Relaxed structures from a DFT study of an O vacancy in amorphous In-Ga-Zn oxide (In:Ga:Zn = 1:3:6)

They can include metastable forms and reference structures, such as a clean host or a free molecule. Learned potentials proposed many of the starting structures, and made any amorphous part.

A periodic cell (Ga21In7O83Zn42), relaxed in r2SCAN:
153
Lattice="12.5908 0 0 0 12.5908 0 0 0 12.5908" pbc="T T T"
O 2.68 7.57 0.124
O 7.607 7.381 0.238
Zn 1.51 0.454 0.317
Ga 1.396 6.289 0.258
O 2.035 4.602 0.552
Zn 0.416 3.505 0.749
O 11.189 4.222 0.674
O 10.766 9.209 0.758
Zn 10.924 7.25 1.142
O 7.681 0.286 1.239
Ga 9.471 0.761 1.16
Ga 11.757 10.726 1.185
Zn 8.965 10.124 1.314
Zn 4.624 11 1.435
O 10.231 11.723 1.38
O 5.299 9.111 1.541
O 3.887 2.172 1.594
Ga 6.567 3.369 1.579
O 8.36 4.113 1.551
O 0.157 6.64 1.605
O 5.826 5.043 1.796
O 2.81 10.348 1.794
Zn 3.128 3.865 1.873
In 7.67 6.165 1.851
In 3.321 8.379 1.91
O 1.724 0.323 2.33
Zn 10.113 3.749 2.464
O 9.591 6.781 2.457
O 9.871 1.789 2.643
O 1.014 3.374 2.733
O 0.01 10.461 2.807
Zn 6.716 0.504 2.905
O 4.981 12.179 2.924
Zn 3.582 1.021 3.04
Zn 0.147 5.247 2.954
Ga 1.729 11.129 3.041
O 6.546 2.414 3.129
O 8.087 10.079 3.055
Zn 0.55 1.595 3.163
O 3.399 6.833 3.211
Zn 6.437 9.008 3.202
Zn 4.947 5.724 3.385
O 6.734 7.05 3.586
O 3.777 4.044 3.738
O 11.085 4.687 3.807
Zn 12.237 9.006 4.044
Ga 10.189 6.285 4.111
Ga 10.146 1.101 4.31
O 1.555 8.627 4.357
O 11.952 1.154 4.486
Zn 2.09 3.768 4.499
Ga 8.363 10.975 4.625
In 5.366 2.982 4.718
O 1.098 5.589 4.697
Ga 2.293 7.019 4.69
O 5.382 9.594 4.699
O 2.51 11.292 4.701
O 7.343 12.55 4.71
O 11.157 7.629 4.888
In 4.651 11.521 4.895
O 4.096 1.275 4.971
O 9.998 11.905 4.955
O 8.853 5.476 5.131
O 5.756 5.041 5.228
Ga 7.187 6.224 5.188
O 9.245 2.118 5.579
O 12.255 10.041 5.841
Zn 1.706 9.942 5.86
O 1.322 3.062 6.046
Ga 7.786 1.106 6.144
O 7.972 9.965 6.092
Zn 12.275 2.032 6.156
Zn 9.57 4 6.222
O 3.203 6.775 6.25
Zn 0.228 4.888 6.272
Zn 6.202 8.981 6.318
Ga 11.315 11.548 6.257
O 6.443 2.35 6.433
Zn 4.481 5.324 6.655
O 7.074 7.191 6.72
O 11.374 3.662 6.857
In 11.657 8.121 6.927
O 5.071 11.855 6.901
O 12.269 0.302 7.068
In 4.162 1.245 7.149
O 3.923 3.467 7.346
O 2.296 9.364 7.619
O 8.088 0.268 7.742
O 9.65 8.183 7.704
Ga 8.874 9.875 7.673
Zn 2.051 3.378 7.835
Ga 3.492 7.729 7.835
O 4.918 8.931 7.783
O 10.404 10.929 7.795
O 2.663 12.562 7.939
O 9.072 5.092 7.965
Ga 8.413 6.839 7.967
Zn 3.684 10.776 8.022
O 0.815 4.984 8.217
Zn 6.504 2.865 8.337
Ga 0.962 0.324 8.4
O 4.498 6.158 8.422
Zn 12.062 3.515 8.682
In 6.379 12.175 8.719
Zn 0.837 8.544 8.798
O 5.32 1.421 8.908
O 7.553 10.142 8.941
O 0.93 2.111 8.981
Zn 4.259 4.257 9.234
O 8.141 2.697 9.438
O 2.377 7.365 9.431
Zn 8.866 0.934 9.501
Ga 9.217 4.18 9.547
Zn 5.853 9.25 9.465
Ga 11.086 11.501 9.455
O 6.074 4.401 9.649
O 7.692 7.148 9.626
O 4.915 11.019 9.604
O 0.359 11.593 9.575
O 10.719 0.673 9.741
Ga 1.63 5.671 9.745
Zn 5.904 6.453 9.715
O 2.606 4.103 10.095
O 10.941 3.786 10.193
O 0.2 8.973 10.568
O 10.265 10.323 10.572
O 7.597 12.421 10.619
Zn 8.405 10.515 10.666
Zn 1.913 2.395 10.76
O 5.23 8.071 10.87
Zn 6.94 3.43 11.046
Zn 3.263 8.37 11.037
Zn 3.848 11.833 10.955
O 2.742 10.248 11.071
Ga 0.97 10.546 11.053
Zn 11.36 1.742 11.198
O 8.528 4.721 11.201
O 0.568 5.946 11.204
Zn 8.546 6.734 11.316
Zn 11.048 8.715 11.325
Zn 11.39 5.254 11.524
O 2.933 0.892 11.551
O 10.44 6.931 11.76
O 0.459 1.998 12.101
O 9.741 1.757 12.264
Ga 6.968 12.105 12.33
O 7.566 10.285 12.431
O 6.215 2.578 12.532
Zn 9.42 3.622 12.538
Zn 6.249 8.654 12.473
O 5.143 12.13 12.514
Zn 4.561 1.509 12.558
O 0.358 11.448 12.553

A periodic cell (Ga21In7O83Zn42), relaxed in HSE06:
153
Lattice="12.5908 0 0 0 12.5908 0 0 0 12.5908" pbc="T T T"
O 2.686 7.561 0.126
O 7.586 7.342 0.229
Zn 1.518 0.453 0.318
Ga 1.392 6.292 0.262
O 2.028 4.614 0.573
Zn 0.42 3.503 0.746
O 11.193 4.223 0.665
O 10.774 9.218 0.754
Zn 10.915 7.256 1.136
O 7.686 0.271 1.242
Ga 9.47 0.76 1.172
Ga 11.767 10.726 1.181
Zn 8.977 10.145 1.324
O 10.25 11.732 1.376
O 5.316 9.107 1.542
Zn 4.636 10.996 1.457
O 3.834 2.14 1.584
Ga 6.577 3.381 1.58
O 8.36 4.119 1.558
O 0.148 6.641 1.597
O 5.832 5.047 1.801
O 2.83 10.321 1.819
Zn 3.134 3.851 1.867
In 7.669 6.163 1.853
In 3.355 8.366 1.886
O 1.718 0.299 2.339
Zn 10.118 3.744 2.465
O 9.58 6.788 2.453
O 9.858 1.785 2.656
O 0.997 3.361 2.736
O 0.016 10.449 2.799
Zn 6.72 0.507 2.913
O 4.987 12.172 2.949
Zn 3.584 1.006 3.049
Zn 0.144 5.251 2.953
Ga 1.732 11.107 3.041
O 6.512 2.415 3.117
O 8.106 10.079 3.068
Zn 0.549 1.575 3.161
O 3.416 6.865 3.224
Zn 6.457 9.002 3.21
Zn 4.946 5.723 3.386
O 6.748 7.041 3.586
O 3.779 4.043 3.733
O 11.076 4.709 3.794
Ga 10.175 6.295 4.105
Zn 12.229 9.011 4.056
Ga 10.141 1.102 4.322
O 1.532 8.619 4.387
O 11.941 1.172 4.486
Zn 2.078 3.779 4.48
Ga 8.374 10.979 4.634
In 5.362 2.985 4.715
O 1.105 5.596 4.691
Ga 2.296 7.025 4.691
O 5.402 9.598 4.701
O 2.512 11.274 4.699
O 7.382 12.565 4.703
O 11.133 7.635 4.891
In 4.632 11.495 4.896
O 4.093 1.293 4.977
O 10.008 11.906 4.959
O 8.851 5.474 5.126
O 5.752 5.04 5.227
Ga 7.187 6.213 5.186
O 9.249 2.118 5.59
Zn 1.686 9.936 5.869
O 12.239 10.048 5.851
O 1.326 3.071 6.04
Ga 7.783 1.116 6.142
O 7.983 9.975 6.099
Zn 12.282 2.039 6.152
Zn 9.577 4.005 6.224
Zn 0.245 4.889 6.276
O 3.199 6.775 6.25
Zn 6.214 8.979 6.321
Ga 11.309 11.553 6.269
O 6.451 2.366 6.416
Zn 4.471 5.321 6.654
O 7.09 7.188 6.709
O 11.382 3.671 6.853
In 11.64 8.121 6.917
O 5.061 11.856 6.883
O 12.269 0.306 7.067
In 4.16 1.24 7.134
O 3.918 3.46 7.351
O 2.306 9.364 7.621
O 8.066 0.278 7.74
O 9.647 8.187 7.707
Ga 8.876 9.878 7.681
Zn 2.045 3.376 7.831
Ga 3.495 7.728 7.831
O 4.92 8.923 7.778
O 10.396 10.941 7.802
O 2.656 12.577 7.918
O 9.072 5.094 7.97
Ga 8.415 6.839 7.966
Zn 3.678 10.786 8.019
O 0.823 4.987 8.223
Zn 6.499 2.861 8.332
Ga 0.96 0.33 8.395
O 4.499 6.159 8.419
Zn 12.062 3.53 8.68
In 6.371 12.178 8.71
Zn 0.841 8.528 8.788
O 5.318 1.411 8.876
O 7.554 10.147 8.942
O 0.928 2.112 8.977
Zn 4.249 4.262 9.223
O 8.136 2.7 9.432
O 2.381 7.356 9.425
Zn 8.853 0.936 9.495
Ga 9.21 4.178 9.546
Zn 5.842 9.263 9.456
Ga 11.087 11.506 9.457
O 7.693 7.131 9.621
O 4.913 11.033 9.591
O 0.357 11.61 9.578
O 6.059 4.393 9.652
Zn 5.901 6.45 9.718
O 10.703 0.668 9.756
Ga 1.636 5.666 9.75
O 2.605 4.103 10.103
O 10.934 3.801 10.183
O 0.199 8.987 10.552
O 10.264 10.326 10.561
O 7.583 12.421 10.621
Zn 8.408 10.53 10.662
Zn 1.914 2.383 10.756
O 5.233 8.083 10.866
Zn 6.931 3.436 11.044
Zn 3.262 8.364 11.034
Ga 0.972 10.549 11.043
Zn 3.856 11.82 10.97
O 2.74 10.244 11.066
Zn 11.353 1.734 11.212
O 8.527 4.707 11.201
O 0.578 5.946 11.207
Zn 8.548 6.72 11.314
Zn 11.054 8.724 11.32
O 2.941 0.887 11.547
Zn 11.393 5.266 11.515
O 10.439 6.939 11.751
O 0.462 1.992 12.104
O 9.746 1.76 12.287
Ga 6.973 12.096 12.333
O 7.579 10.285 12.431
O 6.209 2.592 12.541
Zn 9.425 3.627 12.544
Zn 6.263 8.645 12.472
O 5.152 12.12 12.526
Zn 4.566 1.503 12.569
O 0.371 11.436 12.552

A periodic cell (Ga21In7O83Zn42), relaxed in r2SCAN:
153
Lattice="12.5908 0 0 0 12.5908 0 0 0 12.5908" pbc="T T T"
O 2.735 7.592 0.122
O 7.56 7.331 0.218
Zn 1.518 0.499 0.293
Ga 1.395 6.382 0.283
O 11.243 4.253 0.719
O 10.719 9.262 0.734
Zn 0.551 3.457 0.777
O 2 4.789 0.958
Zn 10.861 7.316 1.12
O 7.704 0.304 1.235
Ga 9.496 0.801 1.168
Ga 11.757 10.747 1.183
Zn 8.957 10.187 1.321
Zn 4.612 11.022 1.407
O 10.247 11.766 1.423
O 3.714 2.23 1.474
O 5.318 9.137 1.524
Ga 6.612 3.332 1.573
O 8.358 4.131 1.599
O 0.103 6.811 1.555
Zn 3.634 4.121 1.672
O 5.678 4.947 1.749
In 7.644 6.146 1.836
O 2.816 10.35 1.782
In 3.349 8.396 1.915
O 1.713 0.312 2.319
Zn 10.248 3.753 2.476
O 9.577 6.753 2.452
O 9.897 1.821 2.672
O 0.71 3.254 2.749
Zn 0.207 5.295 2.736
O 0.013 10.451 2.796
Zn 6.706 0.479 2.888
O 4.939 12.228 2.885
Zn 3.559 1.105 2.976
Ga 1.733 11.124 3.03
O 6.506 2.388 3.117
O 8.077 10.069 3.055
Zn 0.456 1.455 3.2
O 3.477 6.883 3.237
Zn 6.426 9.005 3.183
Zn 4.977 5.74 3.458
O 6.726 7.005 3.564
O 3.825 4.029 3.704
O 11.175 4.766 3.863
Zn 12.247 9 4.041
Ga 10.177 6.329 4.119
Zn 2.055 3.705 4.189
Ga 10.105 1.075 4.332
O 1.552 8.606 4.361
O 1.147 5.558 4.482
O 11.903 0.998 4.57
Ga 8.317 10.952 4.638
In 5.345 2.961 4.73
Ga 2.293 6.993 4.67
O 5.397 9.626 4.677
O 2.501 11.274 4.696
O 7.291 12.529 4.705
O 11.149 7.646 4.913
In 4.63 11.553 4.865
O 4.068 1.262 4.951
O 9.931 11.885 4.98
O 8.865 5.455 5.119
O 5.781 5.021 5.244
Ga 7.204 6.208 5.191
Zn 12.435 4.607 5.55
O 9.192 2.108 5.577
O 1.222 3.052 5.789
O 12.256 10.047 5.824
Zn 1.706 9.922 5.86
Ga 7.744 1.077 6.141
O 7.948 9.945 6.107
Zn 12.272 1.943 6.216
O 3.197 6.755 6.232
Ga 11.31 11.546 6.233
Zn 9.484 3.963 6.281
Zn 6.175 8.986 6.31
O 6.421 2.339 6.439
Zn 4.473 5.315 6.643
O 7.073 7.188 6.704
O 11.341 3.628 6.814
O 5.062 11.849 6.885
In 11.666 8.138 6.957
O 12.249 0.261 7.136
In 4.125 1.229 7.15
O 3.86 3.444 7.302
Zn 1.949 3.55 7.511
O 2.291 9.335 7.619
O 8.068 0.256 7.739
O 9.641 8.169 7.715
Ga 8.873 9.867 7.679
Ga 3.468 7.699 7.834
O 4.909 8.894 7.776
O 10.401 10.922 7.783
O 2.659 12.522 7.931
O 9.046 5.074 7.97
Ga 8.398 6.833 7.967
Zn 3.682 10.744 8.004
Zn 6.504 2.848 8.343
O 0.916 5.006 8.29
Ga 0.983 0.347 8.43
O 4.462 6.114 8.416
Zn 12.117 3.679 8.632
In 6.36 12.163 8.712
Zn 0.836 8.505 8.83
O 5.298 1.415 8.901
O 0.988 2.172 8.872
O 7.554 10.135 8.948
Zn 4.208 4.167 9.188
O 8.148 2.692 9.432
Zn 5.863 9.22 9.447
Ga 11.097 11.521 9.432
Zn 8.865 0.926 9.482
O 2.394 7.365 9.465
Ga 9.229 4.169 9.56
O 6.038 4.363 9.636
O 7.656 7.116 9.617
O 4.912 10.991 9.589
O 0.365 11.621 9.605
Zn 5.864 6.409 9.71
O 10.711 0.684 9.754
Ga 1.724 5.628 9.819
O 10.97 3.82 10.168
O 2.739 4.15 10.354
O 10.268 10.339 10.546
O 0.211 8.975 10.603
O 7.592 12.433 10.611
Zn 1.939 2.401 10.655
Zn 8.411 10.535 10.664
O 5.24 8.059 10.862
Zn 3.846 11.836 10.92
Zn 6.93 3.424 11.036
Zn 3.28 8.393 11.024
O 2.743 10.259 11.085
Ga 0.972 10.559 11.069
Zn 11.372 1.806 11.165
O 8.525 4.705 11.214
O 0.618 5.905 11.261
Zn 8.536 6.725 11.294
Zn 11.038 8.735 11.306
O 2.924 0.881 11.491
Zn 11.422 5.272 11.547
O 10.425 6.941 11.736
O 0.493 2.054 12.043
O 9.779 1.816 12.292
Ga 6.972 12.129 12.324
O 7.569 10.302 12.43
Zn 4.535 1.514 12.525
O 6.223 2.558 12.53
Zn 6.254 8.667 12.453
O 5.148 12.151 12.494
Zn 9.458 3.681 12.577
O 0.356 11.477 12.559

A periodic cell (Ga21In7O83Zn42), relaxed in HSE06:
153
Lattice="12.5908 0 0 0 12.5908 0 0 0 12.5908" pbc="T T T"
O 2.738 7.581 0.124
O 7.541 7.293 0.216
Zn 1.517 0.492 0.287
Ga 1.395 6.376 0.285
O 11.238 4.254 0.714
O 10.728 9.267 0.734
Zn 0.543 3.459 0.777
O 1.998 4.787 0.961
Zn 10.856 7.319 1.114
O 7.709 0.288 1.237
Ga 9.494 0.799 1.179
Ga 11.765 10.745 1.181
Zn 8.968 10.203 1.329
Zn 4.625 11.016 1.43
O 10.263 11.773 1.415
O 3.729 2.222 1.485
O 0.099 6.803 1.542
O 5.333 9.131 1.527
Ga 6.606 3.34 1.574
O 8.351 4.134 1.605
Zn 3.627 4.107 1.677
O 5.679 4.951 1.753
In 7.645 6.138 1.841
O 2.835 10.327 1.805
In 3.379 8.383 1.89
O 1.717 0.299 2.323
O 9.571 6.75 2.448
Zn 10.251 3.749 2.478
O 9.887 1.816 2.682
O 0.712 3.249 2.749
Zn 0.208 5.302 2.738
O 0.021 10.447 2.79
Zn 6.711 0.487 2.897
O 4.95 12.219 2.908
Zn 3.568 1.09 2.979
Ga 1.738 11.11 3.027
O 6.492 2.393 3.113
O 8.098 10.065 3.068
Zn 0.46 1.449 3.195
O 3.489 6.914 3.249
Zn 6.444 9 3.193
Zn 4.973 5.743 3.456
O 6.738 6.994 3.563
O 3.826 4.032 3.708
O 11.174 4.779 3.858
Ga 10.167 6.332 4.114
Zn 12.238 9.01 4.055
Zn 2.052 3.72 4.19
Ga 10.103 1.073 4.339
O 1.529 8.598 4.389
O 1.152 5.567 4.475
O 11.898 1.018 4.563
Ga 8.331 10.953 4.646
In 5.344 2.965 4.724
Ga 2.295 7.001 4.67
O 5.418 9.635 4.681
O 2.505 11.257 4.692
O 7.331 12.54 4.699
O 11.126 7.649 4.914
In 4.616 11.534 4.867
O 4.071 1.276 4.957
O 9.946 11.884 4.981
O 8.862 5.45 5.11
O 5.774 5.021 5.244
Ga 7.203 6.195 5.189
Zn 12.436 4.606 5.538
O 9.198 2.104 5.585
O 1.217 3.063 5.789
O 12.241 10.052 5.835
Zn 1.688 9.918 5.868
Ga 7.742 1.087 6.138
O 7.963 9.952 6.114
Zn 12.271 1.947 6.21
O 3.193 6.757 6.232
Ga 11.302 11.547 6.249
Zn 9.486 3.965 6.281
Zn 6.189 8.985 6.313
O 6.431 2.357 6.42
Zn 4.457 5.31 6.64
O 7.095 7.185 6.692
O 11.341 3.633 6.809
In 11.652 8.132 6.947
O 5.052 11.853 6.869
O 12.248 0.263 7.132
In 4.121 1.228 7.136
O 3.849 3.439 7.307
Zn 1.937 3.541 7.518
O 2.302 9.335 7.62
O 8.045 0.267 7.738
O 9.64 8.172 7.722
Ga 8.875 9.867 7.688
Ga 3.472 7.699 7.829
O 4.913 8.888 7.771
O 10.392 10.934 7.794
O 2.648 12.539 7.907
O 9.049 5.076 7.974
Ga 8.402 6.833 7.967
Zn 3.673 10.757 8.001
Zn 6.501 2.845 8.334
O 0.914 5.008 8.296
Ga 0.978 0.352 8.423
O 4.464 6.116 8.411
Zn 12.107 3.696 8.627
In 6.35 12.17 8.703
Zn 0.839 8.489 8.818
O 5.295 1.41 8.869
O 0.98 2.169 8.873
O 7.553 10.139 8.948
Zn 4.202 4.174 9.182
O 8.144 2.697 9.426
Zn 5.849 9.239 9.44
Ga 11.097 11.526 9.439
Zn 8.852 0.928 9.477
O 2.398 7.356 9.46
Ga 9.223 4.168 9.56
O 6.028 4.357 9.634
O 7.66 7.098 9.613
O 4.907 11.009 9.576
O 0.362 11.637 9.608
Zn 5.863 6.409 9.707
O 10.695 0.679 9.767
Ga 1.724 5.625 9.819
O 10.962 3.833 10.162
O 2.733 4.148 10.345
O 10.265 10.343 10.541
O 0.207 8.986 10.583
O 7.577 12.433 10.612
Zn 1.936 2.395 10.656
Zn 8.411 10.549 10.658
O 5.244 8.075 10.858
Zn 3.852 11.823 10.94
Zn 6.924 3.43 11.031
Zn 3.278 8.384 11.022
O 2.74 10.254 11.08
Ga 0.973 10.559 11.057
Zn 11.364 1.801 11.175
O 8.527 4.693 11.213
O 0.626 5.902 11.263
Zn 8.534 6.71 11.296
Zn 11.043 8.743 11.303
O 2.932 0.88 11.495
Zn 11.423 5.284 11.539
O 10.422 6.949 11.729
O 0.492 2.048 12.049
O 9.783 1.816 12.312
Ga 6.975 12.12 12.327
O 7.579 10.301 12.429
Zn 4.542 1.51 12.534
O 6.223 2.569 12.534
Zn 6.268 8.656 12.455
O 5.154 12.141 12.507
Zn 9.454 3.68 12.584
O 0.366 11.461 12.557
